Relaxed structures from a DFT study of the gas-phase abstraction TiCl4 + H → TiCl3 + HCl

They can include metastable forms and fragments. Learned potentials proposed many of the starting structures.

The products' complex (4 Cl, 1 H and 1 Ti atoms, doublet), relaxed in ωB97X-D3(BJ):
6
pbc="F F F"
Ti -0.212 -0.164 -0.67
Cl 1.446 -0.334 -2.111
Cl 0.648 1.344 1.151
Cl -0.246 -1.782 0.923
Cl -2.191 0.647 -1.198
H 0.554 0.288 1.906

The reactants' complex (4 Cl, 1 H and 1 Ti atoms, doublet), relaxed in ωB97X-D3(BJ):
6
pbc="F F F"
Ti 0.235 -0.513 -0.294
Cl -0.076 -0.954 1.794
Cl 1.628 1.122 -0.487
Cl -1.643 0.027 -1.206
Cl 1.033 -2.254 -1.284
H -1.177 2.571 1.478
